Relaxed surfaces of RbY3Pt8 (R3m)

Miller indices refer to the conventional cell with roughly a = 5.4 Å, c = 26.5 Å. A slab's termination, or an adsorbate's site, needn't be the most stable one. Unless it was free, the lattice is the bulk crystal's, which may come from another functional.

A (0001) slab (32 Pt, 4 Rb and 12 Y atoms), relaxed in PBEsol with the first 26 atoms held:
48
Lattice="5.4084 0 0 0 9.3676 0 0 0 33.5582" pbc="T T F"
Y 2.704 1.561 12.49
Y 0 6.245 12.49
Pt 0 1.536 13.984
Pt 1.374 3.916 13.984
Pt 4.035 3.916 13.984
Pt 2.704 6.22 13.984
Pt 1.33 8.599 13.984
Pt 4.078 8.599 13.984
Y 2.704 1.561 15.838
Y 0 6.245 15.838
Pt 0 0 16.272
Pt 2.704 4.684 16.272
Rb 0 3.123 16.779
Rb 2.704 7.806 16.779
Pt 1.333 0.769 18.564
Pt 4.076 0.769 18.564
Pt 2.704 3.145 18.564
Pt 1.372 5.453 18.564
Pt 4.037 5.453 18.564
Pt 0 7.829 18.564
Y 0 3.123 20.056
Y 2.704 7.806 20.056
Pt 2.704 1.561 20.692
Pt 0 6.245 20.692
Y 0 0 21.32
Y 2.704 4.684 21.32
Rb 0 0.008 7.44
Pt 2.704 0.02 9.791
Pt 1.376 2.296 9.824
Pt 4.033 2.296 9.824
Pt 0 4.72 9.828
Pt 1.316 7.027 9.812
Pt 4.092 7.027 9.812
Y 2.704 4.682 10.985
Y 0 9.365 11.138
Pt 0 3.121 11.89
Pt 2.704 7.811 11.885
Pt 1.34 2.358 22.828
Pt 4.068 2.358 22.828
Pt 1.365 7.035 22.835
Pt 4.043 7.035 22.835
Pt 2.704 9.356 22.805
Pt 0 4.675 22.874
Y 2.704 4.794 24.469
Y 0 9.303 24.469
Pt 2.704 7.908 25.045
Pt 0 3.008 25.057
Rb 2.704 1.587 26.81

A (10-11) slab (24 Pt, 3 Rb and 9 Y atoms), relaxed in PBEsol with the first 12 atoms held:
36
Lattice="5.4084 0 0 -2.7042 8.9661 0 0 0 28.8807" pbc="T T F"
Pt 2.704 4.131 12.562
Y 0 8.318 13.407
Pt 1.333 2.173 13.713
Pt 4.076 2.173 13.713
Pt 2.704 6.497 13.755
Y 0 5.021 13.99
Pt 0 0.051 14.869
Y 2.704 4.049 15.748
Pt 0 2.575 15.985
Pt -1.374 6.898 16.024
Pt 1.374 6.898 16.024
Rb 2.704 0.822 16.318
Pt -0.004 3.381 8.394
Pt 1.34 1.26 9.141
Pt 4.069 1.255 9.14
Pt 0.005 5.79 9.111
Y 2.704 7.567 9.051
Y 2.703 4.021 9.32
Pt -0.002 8.201 10.247
Y -0.001 3.219 11.18
Pt 2.705 1.744 11.381
Pt -1.333 6.097 11.404
Pt 1.334 6.101 11.407
Rb -0.001 0.03 11.782
Pt 0 4.928 17.212
Y 0 0.3 18.219
Pt 0 7.374 18.29
Pt 1.361 2.928 18.4
Pt 4.046 2.929 18.4
Y 2.704 5.885 18.511
Pt 2.704 0.851 19.508
Y 0 5 20.209
Pt 2.704 3.926 20.491
Pt -1.409 7.636 20.463
Pt 1.408 7.636 20.464
Rb 0.001 1.518 21.887

A (11-29) slab (48 Pt, 6 Rb and 18 Y atoms), relaxed in PBEsol with the first 29 atoms held:
72
Lattice="9.3676 0 0 -1.5613 11.9903 0 0 0 27.7505" pbc="T T F"
Rb 3.123 2.847 11.735
Pt 4.659 10.95 11.836
Pt 5.453 5.089 11.932
Pt 0.769 5.062 11.961
Y 7.806 7.09 11.961
Pt 1.561 7.558 12.391
Y 4.684 8.02 12.816
Pt 2.354 10.049 12.815
Pt 7.038 10.02 12.847
Pt 7.829 4.161 12.943
Y 1.561 0.324 13.09
Pt 4.684 0.644 13.383
Rb 7.806 1.017 13.726
Pt -0.025 9.12 13.827
Pt 0.769 3.259 13.924
Pt 5.453 3.233 13.953
Y 3.123 5.26 13.952
Pt 6.245 5.728 14.383
Y 0 6.19 14.807
Pt 2.354 8.19 14.838
Pt 7.038 8.22 14.806
Pt 3.145 2.331 14.934
Y 4.684 10.485 15.081
Pt 7.806 10.804 15.374
Rb 1.561 11.178 15.718
Pt 4.659 7.29 15.818
Pt 0.769 1.403 15.944
Pt 5.453 1.43 15.915
Y 7.806 3.43 15.944
Rb 7.106 4.887 7.525
Pt 5.538 9.227 8.015
Y 7.884 10.901 8.223
Pt 0.708 8.911 8.293
Pt 1.784 11.217 8.501
Y 4.598 11.753 8.805
Pt 8.378 1.585 8.931
Pt 4.144 1.778 9.044
Pt 7.828 7.87 9.102
Y 1.508 4.064 9.394
Pt 4.604 4.294 9.51
Pt 1.598 0.86 9.788
Y 3.173 8.754 9.797
Pt 0.714 6.803 9.892
Pt 5.472 6.905 9.972
Pt 6.251 9.387 10.476
Pt 3.144 6.034 10.906
Y 0.107 9.83 10.875
Pt 2.308 11.885 10.948
Pt 7.175 11.865 10.913
Y 6.384 2.408 10.969
Pt -0.015 2.525 11.338
Pt 1.532 3.945 16.312
Y 4.624 4.316 16.702
Pt 7.065 6.399 16.754
Pt 2.367 6.416 16.898
Pt 7.845 0.46 16.966
Y -0.289 8.734 17.158
Pt 3.196 8.951 17.399
Pt -0.006 5.534 17.751
Pt 3.887 11.483 17.79
Y 3.272 1.497 18.047
Pt -0.669 11.696 17.952
Pt 6.272 2.101 18.331
Y 4.905 6.994 18.61
Y -0.046 2.549 18.675
Pt 7.099 4.543 18.654
Pt 1.533 10.54 18.703
Pt 2.221 4.294 18.777
Pt 7.66 7.259 19.145
Pt 4.653 3.919 19.377
Rb 6.283 10.595 19.915
Rb 1.342 7.345 20.43

A (01-12) slab (48 Pt, 6 Rb and 18 Y atoms), relaxed in PBEsol with the first 28 atoms held:
72
Lattice="9.365 0 0 0 10.8168 0 0 0 29.1893" pbc="T T F"
Y 3.246 0 12.408
Rb 7.809 2.704 12.366
Y 3.246 5.408 12.408
Rb 7.809 8.113 12.366
Pt 0.134 0 12.939
Pt 4.646 2.704 12.929
Pt 0.134 5.408 12.939
Pt 4.646 8.113 12.929
Y 6.402 0 13.524
Y 1.534 2.704 13.458
Y 6.402 5.408 13.524
Y 1.534 8.113 13.458
Pt 1.613 0 15.142
Pt 3.877 1.374 15.102
Pt 6.29 2.704 15.14
Pt 3.877 4.035 15.102
Pt 1.613 5.408 15.142
Pt 3.877 6.782 15.102
Pt 6.29 8.113 15.14
Pt 3.877 9.443 15.102
Pt 8.707 1.372 15.179
Pt 8.707 4.037 15.179
Pt 8.707 6.78 15.179
Pt 8.707 9.445 15.179
Rb 6.248 0 16.782
Y 1.684 2.704 16.824
Rb 6.248 5.408 16.782
Y 1.684 8.113 16.824
Rb 0.01 10.716 6.719
Y 4.715 8.127 8.183
Pt 1.503 2.62 8.522
Pt 6.062 5.754 8.513
Pt 1.964 8.193 8.497
Pt 6.206 10.436 8.513
Y 3.145 0.249 9.113
Y 3.046 5.175 9.074
Y 7.946 2.746 9.317
Y 7.974 8.039 9.292
Pt 5.472 1.354 10.648
Pt 7.862 0.002 10.657
Pt 0.86 4.074 10.737
Pt 5.441 4.09 10.675
Pt 7.849 5.404 10.659
Pt 0.898 6.725 10.656
Pt 0.882 9.494 10.666
Pt 0.878 1.322 10.766
Pt 3.148 2.716 10.757
Pt 5.438 6.718 10.842
Pt 3.136 8.115 10.825
Pt 5.43 9.536 10.84
Pt 3.112 0 17.305
Pt 3.104 5.429 17.329
Pt 7.928 2.695 17.361
Pt 7.929 8.113 17.363
Y 9.284 5.403 17.747
Y 4.854 8.118 18.08
Y 9.328 0.004 18.248
Y 4.833 2.697 18.307
Pt 2.361 1.398 19.377
Pt 2.385 9.388 19.365
Pt 7.077 1.347 19.536
Pt 0.088 2.802 19.516
Pt 2.348 4.074 19.462
Pt 4.758 5.447 19.475
Pt 2.337 6.73 19.5
Pt 0.089 8.026 19.514
Pt 7.054 9.46 19.525
Pt 4.723 10.785 19.478
Pt 7.148 4.116 19.586
Pt 7.13 6.735 19.613
Y 0.053 5.417 20.896
Rb 4.7 8.127 21.837

A (0001) slab (16 Pt, 2 Rb and 6 Y atoms), relaxed in PBEsol with the first 12 atoms held:
24
Lattice="5.4084 0 0 -2.7042 4.6838 0 0 0 33.0509" pbc="T T F"
Y 2.704 1.561 12.49
Pt 0 1.536 13.984
Pt -1.374 3.916 13.984
Pt 1.374 3.916 13.984
Y 2.704 1.561 15.838
Pt 0 0 16.272
Rb 0 3.123 16.779
Pt 1.333 0.769 18.564
Pt 4.076 0.769 18.564
Pt 2.704 3.145 18.564
Y 0 3.123 20.056
Pt 2.704 1.561 20.692
Rb 0 0 7.487
Pt 2.704 0.035 9.798
Pt 1.383 2.324 9.798
Pt 4.026 2.324 9.798
Y 0 0 11.143
Pt 0 3.123 11.878
Y 0 0 21.238
Pt -1.336 2.351 22.808
Pt 1.336 2.351 22.808
Pt 0 4.665 22.808
Y 0 0 24.44
Pt 0 3.123 25.009

A (12-35) slab (56 Pt, 7 Rb and 21 Y atoms), relaxed in PBEsol with the first 31 atoms held:
84
Lattice="9.365 0 0 1.5617 14.2238 0 0 0 27.5324" pbc="T T F"
Pt 3.084 2.224 11.723
Pt 3.877 9.367 11.696
Pt 8.707 9.341 11.769
Y 1.684 4.956 12.067
Pt 6.29 10.62 12.146
Y 9.337 2.06 12.226
Pt 3.877 11.897 12.522
Pt 7.938 4.791 12.572
Pt 8.707 11.875 12.596
Rb 6.248 7.54 12.866
Pt 1.613 13.19 12.987
Y 4.84 4.61 13.128
Pt 2.316 0.285 13.375
Pt 7.145 0.259 13.448
Pt 3.084 7.365 13.402
Y 1.684 10.097 13.746
Pt 4.728 1.537 13.825
Y 9.337 7.201 13.905
Pt 2.316 2.814 14.201
Pt 7.145 2.792 14.275
Pt 7.938 9.932 14.251
Rb 6.248 12.681 14.545
Pt 9.416 4.107 14.666
Y 4.84 9.751 14.807
Pt 2.316 5.426 15.054
Pt 7.145 5.4 15.127
Pt 3.084 12.506 15.081
Y 0.122 1.015 15.425
Pt 4.728 6.678 15.504
Y 9.337 12.342 15.584
Pt 2.316 7.955 15.88
Rb 7.873 11.402 7.281
Pt 3.045 11.95 8.333
Y 6.246 3.353 8.536
Pt 4.494 6.636 8.494
Pt 10.251 13.342 8.536
Pt 5.42 13.297 8.713
Y 3.175 9.058 8.817
Pt 6.242 0.354 8.881
Y 1.559 5.994 8.996
Pt 9.674 8.747 9.189
Pt 3.929 1.642 9.265
Pt 8.598 1.676 9.306
Pt 1.524 2.962 9.752
Y 6.454 8.545 9.9
Pt 3.857 4.248 9.982
Pt 8.64 4.236 9.996
Pt 4.884 11.069 9.957
Y 3.172 14.154 10.147
Pt 6.278 5.526 10.408
Y 1.262 11.227 10.499
Pt 8.702 6.737 10.83
Pt 9.427 13.893 10.932
Pt 3.86 6.676 10.989
Rb 6.215 2.379 11.322
Y 6.463 13.448 11.302
Pt 1.595 8.012 11.362
Pt 6.373 0.814 15.918
Pt 7.084 7.946 15.929
Rb 4.761 3.568 16.134
Pt 9.402 9.296 16.369
Y 3.289 0.573 16.667
Pt 1.578 3.389 16.671
Pt 2.345 10.536 16.687
Pt 7.057 10.552 16.725
Y 9.386 6.036 16.99
Pt 4.739 11.846 17.166
Y 7.752 3.132 17.634
Pt 2.328 13.089 17.557
Pt 6.389 6.008 17.663
Pt 7.144 13.062 17.667
Pt 7.9 0.152 17.948
Y 3.254 5.741 17.925
Pt 0.829 1.446 18.24
Pt 5.487 1.456 18.384
Pt 1.246 8.054 18.387
Y 9.493 11.364 18.634
Pt 3.157 2.731 18.702
Y 7.677 8.355 18.675
Pt 0.81 4.257 18.971
Pt 5.449 4.054 19.077
Pt 6.887 10.905 19.318
Rb 3.972 9.43 19.481
Rb 4.856 13.88 20.342

A (11-20) slab (32 Pt, 4 Rb and 12 Y atoms), relaxed in PBEsol with the first 20 atoms held:
48
Lattice="9.3676 0 0 3.1225 8.8291 0 0 0 26.76" pbc="T T F"
Rb 9.368 0.006 12.028
Pt 4.706 1.791 12.028
Y 9.368 3.284 12.028
Pt 3.123 3.919 12.028
Y 6.245 4.547 12.028
Pt 10.904 6.041 12.028
Y 6.245 7.895 12.028
Pt 9.368 8.328 12.028
Pt 2.331 1.791 13.4
Pt 7.014 1.791 13.36
Pt 3.916 6.041 13.402
Pt 8.599 6.041 13.358
Rb 4.684 0.006 14.732
Pt 9.39 1.791 14.732
Y 4.684 3.284 14.732
Pt 7.806 3.919 14.732
Y 10.929 4.547 14.732
Pt 6.22 6.041 14.732
Y 10.929 7.895 14.732
Pt 4.684 8.328 14.732
Rb 6.824 8.155 6.97
Pt 2.473 2.081 8.177
Pt 9.037 6.153 8.228
Y 10.857 4.42 9.209
Pt 9.382 1.789 9.444
Y 4.692 3.148 9.451
Pt 7.797 3.944 9.522
Y 10.802 7.876 9.532
Pt 4.631 8.301 9.475
Pt 6.149 6.058 9.619
Pt 3.672 5.971 10.373
Pt 6.99 1.73 10.636
Pt 2.364 1.693 10.728
Pt 8.536 6.146 10.758
Pt 7.048 1.693 16.032
Pt 3.852 6.146 16.002
Pt 2.307 1.73 16.124
Pt 8.356 5.971 16.387
Pt 10.832 6.058 17.141
Pt 3.114 3.944 17.238
Y 6.118 7.876 17.228
Pt 4.698 1.789 17.316
Y 9.375 3.148 17.309
Pt 9.314 8.301 17.285
Y 6.174 4.42 17.551
Pt 4.353 6.153 18.532
Pt 7.156 2.081 18.583
Rb 11.508 8.155 19.79

A (11-26) slab (40 Pt, 5 Rb and 15 Y atoms), relaxed in PBEsol with the first 22 atoms held:
60
Lattice="9.3676 0 0 3.1225 10.3539 0 0 0 26.65" pbc="T T F"
Pt 6.22 3.739 11.696
Pt 7.829 9.056 11.782
Y 3.123 10.329 12.562
Y 10.929 5.32 12.665
Pt 3.916 3.044 12.831
Pt 3.123 0.517 12.894
Pt 8.599 3.021 12.868
Pt 4.684 5.689 12.891
Pt 10.137 8.36 12.918
Pt 5.453 8.339 12.952
Y 6.245 1.052 13.222
Rb 7.806 6.122 13.156
Pt 1.536 2.326 14.002
Pt 3.145 7.643 14.088
Y 7.806 8.916 14.868
Y 6.245 3.907 14.971
Pt 8.599 1.631 15.137
Pt 3.916 1.609 15.174
Pt 9.368 4.277 15.197
Pt 5.453 6.947 15.224
Pt 10.929 9.458 15.2
Pt 10.137 6.927 15.258
Rb 7.277 9.19 6.62
Y 9.366 2.88 8.138
Pt 6.953 1.157 8.296
Pt 8.357 5.71 8.348
Pt 2.228 0.933 8.449
Pt 3.255 3.274 8.413
Pt 4.099 5.947 8.432
Y 10.97 8 8.385
Pt 4.589 8.517 8.399
Y 6.118 3.897 8.584
Pt 1.583 5.176 9.345
Pt 9.297 0.103 9.392
Y 4.701 1.192 10.125
Y 6.368 6.93 10.178
Pt 9.342 7.096 10.545
Pt 10.077 9.709 10.537
Pt 8.722 4.391 10.591
Pt 3.879 4.477 10.643
Pt 5.438 9.772 10.608
Pt 7.818 1.87 10.67
Y 1.657 2.428 10.932
Rb 3.148 7.551 10.96
Rb 3.1 4.748 15.373
Y 4.655 9.971 15.459
Pt 6.263 0.987 16.247
Pt 7.844 6.186 16.447
Y 1.741 2.501 17.149
Y 3.238 7.442 17.242
Pt 4.015 0.198 17.391
Pt 4.701 2.88 17.363
Pt 5.444 5.445 17.41
Pt 6.296 8.095 17.436
Pt 8.512 0.043 17.489
Pt 10.242 5.62 17.527
Y 9.312 8.566 17.746
Pt 4.679 10.064 18.181
Pt 3.103 4.715 18.439
Rb 7.643 3.38 18.945

A (11-29) slab (48 Pt, 6 Rb and 18 Y atoms), relaxed in PBEsol with the first 26 atoms held:
72
Lattice="9.3676 0 0 -1.5613 11.9903 0 0 0 27.5042" pbc="T T F"
Pt 4.684 7.962 11.589
Rb 7.806 8.336 11.932
Pt 1.536 4.448 12.033
Pt 0.769 10.578 12.13
Y 4.684 0.588 12.159
Pt 5.453 10.551 12.159
Pt 7.806 1.056 12.589
Y 1.561 1.518 13.013
Pt 3.916 3.519 13.044
Pt 8.599 3.548 13.013
Pt 3.145 9.65 13.14
Y 6.245 5.813 13.287
Pt 0 6.133 13.581
Rb 3.123 6.506 13.924
Pt 6.22 2.619 14.024
Pt 0.769 8.722 14.15
Pt 5.453 8.748 14.121
Y 7.806 10.749 14.15
Pt 1.561 11.217 14.58
Pt 3.916 1.718 15.004
Pt 8.599 1.689 15.036
Y 4.684 11.679 15.005
Pt 7.829 7.82 15.131
Y 1.561 3.984 15.278
Pt 4.684 4.303 15.572
Rb 7.806 4.676 15.915
Rb 0.176 0.107 7.234
Rb 2.857 10.795 7.628
Pt 2.376 2.721 8.236
Y 4.739 4.422 8.393
Pt 7.023 2.342 8.466
Pt 1.561 8.027 8.482
Pt 7.951 4.677 8.697
Y 1.404 5.26 8.99
Pt 3.877 7.174 9.098
Pt -0.836 7.286 9.161
Pt 4.737 1.456 9.308
Y 6.171 9.348 9.587
Pt -0.055 9.803 9.629
Pt 6.988 0.263 10.065
Pt 2.345 0.394 10.135
Pt 6.241 6.244 10.06
Y 0.039 2.348 10.158
Pt 3.09 2.857 10.697
Y 6.313 3.331 11.075
Pt 3.936 5.357 11.06
Pt 8.574 5.389 11.125
Pt 7.825 11.498 11.074
Y 1.733 7.887 11.217
Pt 1.562 0.87 15.944
Pt 0.809 6.858 16.053
Pt 5.424 6.921 16.111
Y 3.082 8.899 16.073
Pt 6.218 9.452 16.506
Y -0.028 9.773 16.998
Pt 2.339 11.906 16.963
Pt 7.127 11.882 17.086
Pt 3.169 5.974 17.191
Y 6.038 2.183 17.452
Pt 0.057 2.502 17.531
Pt 4.694 11.089 17.903
Pt 0.805 4.979 18
Pt 5.574 5.182 18.115
Y 7.979 6.896 18.193
Pt 1.488 7.644 18.454
Y 1.747 0.724 18.734
Y 4.727 8.028 18.757
Pt 2.4 10.004 18.775
Pt 7.784 4.053 18.908
Pt 7.226 9.551 18.885
Pt 4.494 0.71 19.353
Rb 3.288 4.154 20.214

A (12-32) slab (48 Pt, 6 Rb and 18 Y atoms), relaxed in PBEsol with the first 28 atoms held:
72
Lattice="10.8145 0 0 -2.7002 11.7861 0 0 0 26.249" pbc="T T F"
Rb 5.404 6.207 11.263
Y -0.106 6.277 11.28
Pt 5.439 1.239 11.459
Pt -0.116 1.303 11.517
Y 2.729 8.048 11.698
Y 7.975 8.159 11.724
Pt 2.588 5.034 12.356
Pt 8.144 4.951 12.379
Pt 1.365 10.819 12.351
Pt -1.39 10.884 12.366
Pt 4.013 10.887 12.367
Pt 6.665 10.949 12.381
Rb 2.699 1.864 13.018
Y 8.004 1.935 13.035
Pt 0.034 8.683 13.214
Pt 5.293 8.747 13.272
Y 0.024 3.706 13.452
Y 5.271 3.817 13.478
Pt 5.439 0.608 14.133
Pt -0.116 0.692 14.111
Pt -1.34 6.477 14.105
Pt 1.308 6.545 14.122
Pt 6.72 6.542 14.121
Pt 3.96 6.607 14.136
Rb 8.109 9.308 14.773
Y 2.599 9.379 14.79
Pt 8.144 4.34 14.969
Pt 2.588 4.404 15.026
Rb 8.074 10.453 7.022
Pt 5.111 10.195 8.24
Pt 0.193 10.221 8.311
Y -0.055 4.734 8.458
Y 5.369 4.935 8.61
Pt 5.373 1.606 8.9
Pt -0.04 1.866 8.853
Pt 3.968 7.801 8.994
Pt 6.716 7.773 8.993
Pt -1.393 7.72 9.094
Pt 1.284 7.734 9.081
Y 2.656 10.585 9.424
Pt 2.641 5.596 9.664
Pt 8.082 5.575 9.659
Y 8.259 0.688 9.826
Y 2.447 0.684 9.933
Pt 4.006 3.388 10.54
Pt 6.758 3.353 10.605
Pt 1.282 3.502 10.601
Pt 9.43 3.466 10.629
Pt -0.069 9.323 10.702
Pt 5.375 9.379 10.668
Y 5.462 11.083 15.122
Y -0.124 11.39 15.379
Pt 6.719 2.239 15.808
Pt 1.271 2.228 15.912
Pt 3.985 2.233 15.869
Pt 9.388 2.179 15.863
Pt 5.332 8.003 15.927
Pt -0.047 7.748 16.105
Pt 5.433 0.103 16.739
Y -0.098 4.828 16.705
Y 7.902 6.816 16.745
Pt 10.676 0.031 16.763
Y 2.77 6.79 16.817
Pt 1.327 9.675 17.237
Pt -1.379 9.657 17.403
Pt 4.017 9.742 17.36
Pt 6.66 9.712 17.492
Pt 8.215 3.982 17.558
Pt 2.4 4.13 17.59
Y 8.074 0.781 17.957
Rb 5.331 4.063 18.663
Rb 2.405 0.734 18.974

A (13-44) slab (64 Pt, 8 Rb and 24 Y atoms), relaxed in PBEsol with the first 36 atoms held:
96
Lattice="10.8145 0 0 0.0045 16.2236 0 0 0 25.8168" pbc="T T F"
Rb 2.699 2.707 11.143
Y 8.004 2.776 11.168
Pt 1.365 11.682 11.448
Pt 4.013 11.748 11.472
Pt 9.425 11.745 11.471
Pt 6.665 11.808 11.493
Y 0.024 4.491 11.774
Y 5.271 4.598 11.812
Pt 5.439 1.338 12.116
Pt 10.698 1.423 12.103
Pt 0.034 9.464 12.076
Pt 5.293 9.522 12.14
Rb 10.814 14.424 12.418
Y 5.304 14.493 12.442
Pt 1.308 7.241 12.746
Pt 6.72 7.238 12.745
Pt 9.475 7.175 12.723
Pt 3.96 7.301 12.768
Y 8.138 16.208 13.049
Y 2.566 0.092 13.087
Pt 2.588 5.015 13.414
Pt 8.144 4.958 13.35
Pt 2.739 13.055 13.391
Pt 7.998 13.14 13.378
Rb 8.109 9.918 13.693
Y 2.599 9.986 13.717
Pt 4.015 2.731 14.02
Pt 6.77 2.668 13.998
Pt 9.418 2.734 14.021
Pt 1.256 2.795 14.043
Y 5.434 11.702 14.324
Y 10.68 11.809 14.362
Pt 5.439 0.451 14.625
Pt 10.698 0.509 14.689
Pt 0.034 8.549 14.666
Pt 5.293 8.634 14.652
Rb 5.362 7.327 7.439
Rb 8.314 11.091 7.387
Y 8.041 1.511 8.199
Pt 8.08 14.809 8.308
Y 2.662 1.826 8.365
Pt 2.63 14.407 8.398
Pt 2.393 6.963 8.535
Pt 8.317 7.154 8.675
Y 2.629 11.696 8.791
Pt 1.262 4.534 9.044
Pt 4.011 4.488 9.036
Pt 9.403 4.517 9.148
Pt 6.73 4.439 9.16
Y 5.53 13.647 9.218
Y 10.623 13.733 9.38
Pt 5.395 2.247 9.47
Pt 10.719 2.292 9.488
Pt 0.163 10.327 9.549
Pt 5.211 10.543 9.483
Y 10.772 7.332 9.789
Pt 1.303 0.013 10.112
Pt 4.052 16.192 10.122
Pt 6.715 0.028 10.218
Pt 9.392 0.088 10.203
Y 2.963 8.836 10.524
Y 7.798 9.032 10.646
Pt 2.669 5.893 10.89
Pt 8.038 5.88 10.92
Pt 7.993 14.003 10.879
Pt 2.774 14.051 10.955
Rb 5.427 5.452 14.884
Y 10.728 5.542 14.959
Pt 1.288 14.437 15.264
Pt 6.709 14.432 15.286
Pt 9.414 14.442 15.312
Pt 4.04 14.461 15.251
Pt 2.648 4.006 15.928
Pt 2.776 12.199 15.89
Pt 7.972 12.176 15.935
Y 2.744 7.331 15.953
Y 7.977 7.436 15.964
Pt 8.048 3.667 16.117
Y 8.018 0.711 16.421
Pt 1.353 10.016 16.368
Pt 4.024 10.021 16.509
Pt 9.428 9.99 16.468
Pt 6.67 10.024 16.589
Y 0.053 2.708 16.712
Y 5.232 2.772 16.656
Pt 5.36 7.686 17.148
Pt 10.777 7.695 17.096
Pt 5.508 16.014 17.156
Pt 10.535 16.168 17.192
Y 5.399 12.883 17.277
Pt 9.418 5.426 17.461
Pt 1.273 5.444 17.568
Pt 6.732 5.405 17.615
Pt 4.003 5.424 17.666
Rb 10.576 12.665 18.19
Rb 2.645 16.116 18.31

A (01-12) slab (24 Pt, 3 Rb and 9 Y atoms), relaxed in PBEsol with the first 12 atoms held:
36
Lattice="5.4084 0 0 0 9.365 0 0 0 27.5451" pbc="T T F"
Y 0 3.246 12.408
Rb 2.704 7.809 12.366
Pt 0 0.134 12.939
Pt 2.704 4.646 12.929
Y 2.704 1.534 13.458
Y 0 6.402 13.524
Pt 0 1.613 15.142
Pt 1.374 3.877 15.102
Pt 4.035 3.877 15.102
Pt 2.704 6.29 15.14
Pt 1.372 8.707 15.179
Pt 4.037 8.707 15.179
Rb 0 9.202 6.787
Y 2.704 4.742 8.14
Pt 2.704 1.916 8.456
Pt 0 5.932 8.464
Y 0 2.957 9.136
Y 2.704 7.96 9.367
Pt 0 7.818 10.597
Pt 1.328 0.834 10.665
Pt 4.081 0.834 10.665
Pt 1.328 5.419 10.727
Pt 4.081 5.419 10.727
Pt 2.704 3.107 10.818
Rb 0 6.268 16.743
Y 2.704 1.648 16.839
Pt 0 3.126 17.291
Pt 2.704 7.909 17.332
Y 2.704 4.841 18.207
Y 0 9.315 18.206
Pt 2.704 0.086 19.447
Pt 1.376 2.383 19.38
Pt 4.032 2.383 19.38
Pt 0 4.73 19.451
Pt 1.346 7.073 19.506
Pt 4.062 7.073 19.506
